Relaxed structures: I4/mcm AgAuF4(100) on Fd-3m Ge(100)

1 cell of AgAuF4(100) on 4 of Ge(100), with [010] along [001]; the film is strained by +4.8% and +0.6% in the plane and −2.9% along its normal. The learned potential PET-MAD placed the film on the substrate, for up to three pairs of terminations. DFT then relaxed up to 6 Å on each side of the interface, with the rest of the substrate held and the rest of the film rigid, and the same atoms of each slab alone.

The interface (16 Ag, 16 Au, 64 F, 64 Ge and 8 H atoms), relaxed in r2SCAN+rVV10:
168
Lattice="4.0008 4.0008 0 -8.0016 8.0016 0 0 0 60.48" pbc="T T F"
H -1.188 2.007 7.915
H 1.194 2.016 7.91
H -5.189 6.008 7.915
H -2.807 6.016 7.91
H -1.188 6.008 7.915
H 1.194 6.016 7.91
H -5.189 10.009 7.915
H -2.807 10.017 7.91
Ge 0.005 2.009 8.854
Ge -3.996 6.01 8.854
Ge 0.005 6.01 8.854
Ge -3.996 10.011 8.854
Ge 0.003 0.008 10.231
Ge -3.997 4.009 10.231
Ge 0.003 4.009 10.231
Ge -3.997 8.01 10.231
Ge -1.997 4.005 11.641
Ge 2.004 4.005 11.641
Ge -5.998 8.006 11.641
Ge -1.997 8.006 11.641
Ge -2 2.005 13.062
Ge 2.001 2.005 13.062
Ge -6 6.005 13.062
Ge -2 6.005 13.062
Ge 0 2 14.478
Ge -4.001 6.001 14.478
Ge 0 6.001 14.478
Ge -4.001 10.002 14.478
Ge 0 0 15.893
Ge -4.001 4.001 15.893
Ge 0 4.001 15.893
Ge -4.001 8.002 15.893
Ge -2 4.001 17.307
Ge 2 4.001 17.307
Ge -6.001 8.002 17.307
Ge -2 8.002 17.307
Ge -2 2 18.722
Ge 2 2 18.722
Ge -6.001 6.001 18.722
Ge -2 6.001 18.722
Ge 0 2 20.136
Ge -4.001 6.001 20.136
Ge 0 6.001 20.136
Ge -4.001 10.002 20.136
Ge 0 0 21.551
Ge -4.001 4.001 21.551
Ge 0 4.001 21.551
Ge -4.001 8.002 21.551
Ge -2 4.001 22.965
Ge 2 4.001 22.965
Ge -6.001 8.002 22.965
Ge -2 8.002 22.965
Ge -2 2 24.38
Ge 2 2 24.38
Ge -6.001 6.001 24.38
Ge -2 6.001 24.38
Ge -0.007 1.986 25.799
Ge -4.012 5.994 25.833
Ge 0.003 6.042 25.79
Ge -3.982 9.959 25.769
Ge 0.062 4.029 27.155
Ge -3.928 11.927 27.173
Ge -3.994 4.01 27.285
Ge -3.986 8.01 27.258
Ge 2.081 3.769 28.549
Ge -1.909 4.075 28.593
Ge -2.013 7.911 28.717
Ge -5.976 8.168 28.689
F 0.24 5.93 29.705
Ge 2.077 5.889 29.678
Ge 0.998 2.042 29.929
Ge -2.263 10.07 29.906
Ge -2.12 5.919 30.186
F -3.983 5.826 30.276
F -3.987 10.284 30.333
F 2.167 5.719 31.44
F -5.055 8.575 32.004
Au -1.174 6.489 32.204
Au 1.713 2.108 32.343
Ag -1.909 3.902 32.28
Ag -5.553 6.543 32.339
F 0.528 3.599 32.818
F -2.155 8.71 32.974
F 0.31 6.978 33.608
F -7.303 7.349 34.021
F -1.204 1.323 34.146
F -3.912 6.72 34.094
F -1.758 4.906 34.432
Ag -3.467 9.02 34.94
Au 0.522 1.051 34.974
Ag 0.591 5.113 35.053
Au -3.537 5.141 35.196
F -5.729 8.76 35.819
F 0.339 2.761 35.907
F -5.285 5.428 36.016
F -3.185 3.549 36.261
F -1.172 5.41 36.85
F -3.067 7.405 36.8
F -3.794 10.802 36.809
F 2.326 4.785 36.853
Ag -1.422 3.102 37.802
Au 2.568 3.091 37.823
Ag -5.427 7.101 37.831
Au -1.428 7.094 37.815
F 0.935 3.403 38.831
F 0.209 6.806 38.836
F -1.667 8.784 38.779
F -5.182 9.409 38.788
F -1.067 1.404 39.531
F -1.794 4.801 39.54
F -3.675 6.785 39.584
F -7.173 7.411 39.581
Au 0.573 1.093 40.547
Ag -3.423 9.104 40.533
Au -3.433 5.092 40.554
Ag 0.575 5.1 40.563
F 0.333 2.783 41.51
F -3.181 3.408 41.519
F -5.067 5.403 41.562
F -5.793 8.806 41.567
F 2.326 4.785 42.316
F -1.172 5.41 42.313
F -3.067 7.405 42.263
F -3.794 10.802 42.271
Ag -1.422 3.102 43.264
Au 2.568 3.091 43.285
Ag -5.427 7.101 43.294
Au -1.428 7.094 43.278
F -1.667 8.784 44.242
F 0.935 3.403 44.293
F 0.209 6.806 44.299
F -5.182 9.409 44.251
F -1.067 1.404 44.994
F -1.794 4.801 45.003
F -3.675 6.785 45.047
F -7.173 7.411 45.044
Au 0.573 1.093 46.009
Au -3.433 5.092 46.017
Ag 0.575 5.1 46.026
Ag -3.423 9.104 45.996
F 0.333 2.783 46.973
F -3.181 3.408 46.982
F -5.067 5.403 47.025
F -5.793 8.806 47.03
F 2.323 4.825 47.838
F -1.18 5.377 47.84
F -3.153 7.387 47.845
F -3.698 10.819 47.849
Ag -1.426 3.098 48.832
Au 2.615 3.134 48.772
Au -1.468 7.066 48.774
Ag -5.428 7.104 48.853
F 0.916 3.444 49.685
F 0.227 6.758 49.691
F -1.757 8.759 49.702
F -5.1 9.446 49.704
F -1.037 1.446 50.772
F -1.822 4.754 50.768
F -3.763 6.712 50.77
F -7.098 7.489 50.781
Ag 0.572 5.1 51.479
Ag -3.43 9.1 51.487
Au 0.72 1.25 51.618
Au -3.577 4.953 51.617
F 0.522 2.989 52.449
F 0.629 7.22 52.454
F -5.548 9.042 52.456
F -1.306 9.177 52.459

The strained slab of I4/mcm AgAuF4(100) alone (16 Ag, 16 Au and 64 F atoms), relaxed in r2SCAN+rVV10:
96
Lattice="4.0008 4.0008 0 -8.0016 8.0016 0 0 0 34.56" pbc="T T F"
F 2.582 4.993 6.796
F -1.345 5.194 6.796
F -3.276 7.128 6.79
F -3.488 11.06 6.792
Au 2.772 3.249 7.618
Au -1.535 6.938 7.62
Ag -1.383 3.093 7.788
Ag -5.383 7.094 7.781
F 1.01 3.441 8.459
F 0.225 6.744 8.462
F -1.729 8.703 8.452
F -5.038 9.485 8.451
F -1.045 1.431 9.543
F -1.721 4.755 9.543
F -3.71 6.757 9.529
F -7.058 7.429 9.533
Ag 0.62 5.094 10.371
Ag -3.384 9.097 10.353
Au 0.655 1.126 10.453
Au -3.422 5.061 10.452
F 0.366 2.829 11.369
F -3.13 3.361 11.372
F -5.118 5.381 11.367
F -5.65 8.809 11.368
F 2.367 4.781 12.219
F -1.131 5.407 12.215
F -3.026 7.402 12.165
F -3.753 10.799 12.174
Ag -1.381 3.099 13.167
Au 2.609 3.088 13.188
Ag -5.385 7.098 13.197
Au -1.387 7.091 13.181
F -1.626 8.781 14.145
F 0.976 3.4 14.196
F 0.25 6.803 14.201
F -5.14 9.406 14.153
F -1.025 1.401 14.897
F -1.753 4.798 14.906
F -7.132 7.408 14.947
F -3.634 6.782 14.95
Au 0.614 1.09 15.912
Au -3.392 5.089 15.92
Ag 0.616 5.097 15.928
Ag -3.381 9.1 15.899
F 0.375 2.78 16.876
F -3.14 3.405 16.885
F -5.025 5.4 16.928
F -5.751 8.803 16.933
F -3.026 7.402 17.628
F -3.753 10.799 17.637
F 2.367 4.781 17.681
F -1.131 5.407 17.678
Ag -1.381 3.099 18.63
Au -1.387 7.091 18.644
Au 2.609 3.088 18.651
Ag -5.385 7.098 18.66
F -1.626 8.781 19.607
F -5.14 9.406 19.616
F 0.976 3.4 19.659
F 0.25 6.803 19.664
F -1.025 1.401 20.36
F -1.753 4.798 20.368
F -3.634 6.782 20.413
F -7.132 7.408 20.41
Au 0.614 1.09 21.375
Au -3.392 5.089 21.382
Ag 0.616 5.097 21.391
Ag -3.381 9.1 21.361
F 0.375 2.78 22.339
F -3.14 3.405 22.347
F -5.025 5.4 22.39
F -5.751 8.803 22.396
F 2.364 4.822 23.204
F -1.139 5.373 23.205
F -3.112 7.384 23.211
F -3.656 10.816 23.215
Au 2.656 3.131 24.137
Au -1.426 7.063 24.14
Ag -1.384 3.095 24.198
Ag -5.387 7.101 24.218
F 0.957 3.441 25.051
F 0.269 6.755 25.057
F -1.716 8.756 25.067
F -5.058 9.443 25.069
F -0.995 1.443 26.137
F -1.781 4.751 26.134
F -3.721 6.709 26.136
F -7.057 7.486 26.146
Ag 0.613 5.097 26.845
Ag -3.389 9.097 26.852
Au 0.761 1.247 26.984
Au -3.535 4.95 26.982
F 0.563 2.986 27.815
F 0.67 7.217 27.82
F -5.507 9.039 27.822
F -1.265 9.174 27.824
